Relaxed surfaces of SrSnSe2 (R-3m)

Miller indices refer to the conventional cell with roughly a = 4.3 Å, c = 21.3 Å. A slab's termination, or an adsorbate's site, needn't be the most stable one. Unless it was free, the lattice is the bulk crystal's, which may come from another functional.

A (0001) slab (8 Se, 4 Sn and 4 Sr atoms), relaxed in r2SCAN+rVV10:
16
Lattice="4.3403 0 0 0 7.5176 0 0 0 29.6541" pbc="T T F"
Sn 0 0.263 8.085
Se 2.17 6.451 9.358
Se 0 2.4 9.563
Sr 0 4.998 11.141
Sr 2.17 1.273 11.373
Se 2.17 3.884 13.026
Se 0 7.382 13.098
Sn 2.17 6.194 14.702
Sn 0 2.576 14.953
Se 2.17 1.389 16.557
Se 0 4.887 16.628
Sr 0 7.498 18.282
Sr 2.17 3.773 18.513
Se 2.17 6.371 20.091
Se 0 2.32 20.296
Sn 2.17 0.99 21.569

A (0001) slab (4 Se, 2 Sn and 2 Sr atoms), relaxed in r2SCAN+rVV10 with the first 4 atoms held:
8
Lattice="4.3403 0 0 -2.1701 3.7588 0 0 0 27.8339" pbc="T T F"
Sn 2.17 1.253 11.264
Se 0 0 13.007
Sr 0 2.506 14.827
Se 2.17 1.253 16.647
Sr 0 0 7.659
Se 0 2.506 9.39
Sn 0 0 18.52
Se 0 2.506 19.802

A (10-14) slab (10 Se, 5 Sn and 5 Sr atoms), relaxed in r2SCAN+rVV10:
20
Lattice="4.3403 0 0 0 8.7128 0 0 0 27.743" pbc="T T F"
Se 0 4.417 7.696
Se 0 0.058 7.848
Sr 2.17 2.212 7.754
Sn 2.17 6.483 7.845
Sn 0 0.081 10.638
Se 2.17 6.532 10.614
Se 2.17 2.127 10.79
Sr 0 4.342 10.751
Se 0 4.352 13.796
Se 0 0.037 13.947
Sn 2.17 2.194 13.872
Sr 2.17 6.551 13.872
Sr 0 0.046 16.992
Se 2.17 2.261 16.953
Sn 0 4.308 17.105
Se 2.17 6.569 17.129
Se 0 4.331 19.895
Sn 2.17 6.618 19.898
Sr 2.17 2.177 19.989
Se 0 8.685 20.047

A (10-17) slab (28 Se, 14 Sn and 14 Sr atoms), relaxed in r2SCAN+rVV10:
56
Lattice="8.6806 0 0 -2.1701 11.3012 0 0 0 31.9933" pbc="T T F"
Sn -0.01 6.345 7.945
Se 2.029 4.631 8.297
Se 6.67 4.594 8.295
Sr 4.348 2.709 8.867
Sr 0.027 2.482 8.957
Se 6.432 0.502 9.604
Se 2.308 0.559 9.599
Sn 6.304 9.577 10.222
Sn 2.203 9.875 10.159
Se -0.042 7.501 10.554
Se 4.38 7.656 10.689
Sr 2.198 5.503 11.21
Sr 6.49 5.461 11.226
Se 4.342 3.345 11.831
Se 0.008 3.324 11.883
Sn 2.199 1.334 12.268
Sn 6.508 1.368 12.341
Se 2.165 10.436 12.882
Se 6.512 10.423 12.858
Sr -0.001 8.316 13.544
Sr 4.342 8.347 13.621
Se 2.167 6.229 14.255
Se 6.513 6.236 14.281
Sn 0.027 4.137 14.898
Sn 4.321 4.172 14.929
Se 6.515 2.101 15.443
Se 2.167 2.138 15.531
Sr 4.331 0.007 16.006
Sr -2.16 11.294 15.988
Se 0.003 9.163 16.462
Se 4.336 9.201 16.55
Sn 6.53 7.129 17.064
Sn 2.143 7.165 17.095
Se 0.003 5.072 17.738
Se 4.338 5.065 17.712
Sr 2.172 2.986 18.449
Sr 6.508 2.955 18.372
Se 0.005 0.866 19.111
Se 4.339 0.878 19.135
Sn 4.343 9.933 19.652
Sn -0.029 9.967 19.726
Se 2.163 7.978 20.11
Se 6.509 7.956 20.162
Sr -0.028 5.798 20.784
Sr 4.361 5.841 20.767
Se 6.471 3.645 21.305
Se 2.212 3.8 21.44
Sn -0.033 1.427 21.834
Sn 4.547 1.724 21.771
Se -0.138 10.743 22.394
Se 4.419 10.799 22.389
Sr 2.144 8.819 23.036
Sr 6.502 8.592 23.126
Se 0.141 6.67 23.697
Se 4.18 6.708 23.699
Sn 2.18 4.956 24.048

A (10-11) slab (16 Se, 8 Sn and 8 Sr atoms), relaxed in r2SCAN+rVV10:
32
Lattice="7.5548 0 0 2.4935 8.3147 0 0 0 30.2081" pbc="T T F"
Sn 5.374 5.226 8.014
Se 6.283 2.786 8.698
Se 7.497 6.707 8.737
Sr 7.501 0.075 9.438
Sr 1.252 4.132 9.661
Se 3.817 5.73 10.276
Se 2.534 1.464 10.438
Sn 5.036 2.892 11.348
Sn 6.323 7.299 11.325
Se 6.271 0.39 12.167
Se 7.532 4.539 12.384
Sr 2.56 6.047 13.229
Sr 1.273 1.87 13.251
Se 3.79 3.383 14.189
Se 5.026 7.574 14.255
Sn 6.374 4.886 15.019
Sn 4.921 0.789 15.19
Se 7.505 2.292 16.019
Se 8.763 6.416 15.953
Sr 2.467 3.805 16.957
Sr 3.674 7.943 16.979
Se 3.763 1.136 17.824
Se 5.024 5.285 18.041
Sn 6.259 2.784 18.86
Sn 7.465 6.691 18.883
Se 8.761 4.212 19.77
Se 9.972 8.26 19.932
Sr 2.488 1.543 20.547
Sr 3.794 5.6 20.77
Se 5.012 2.89 21.51
Se 6.292 7.283 21.471
Sn 5.921 0.45 22.194
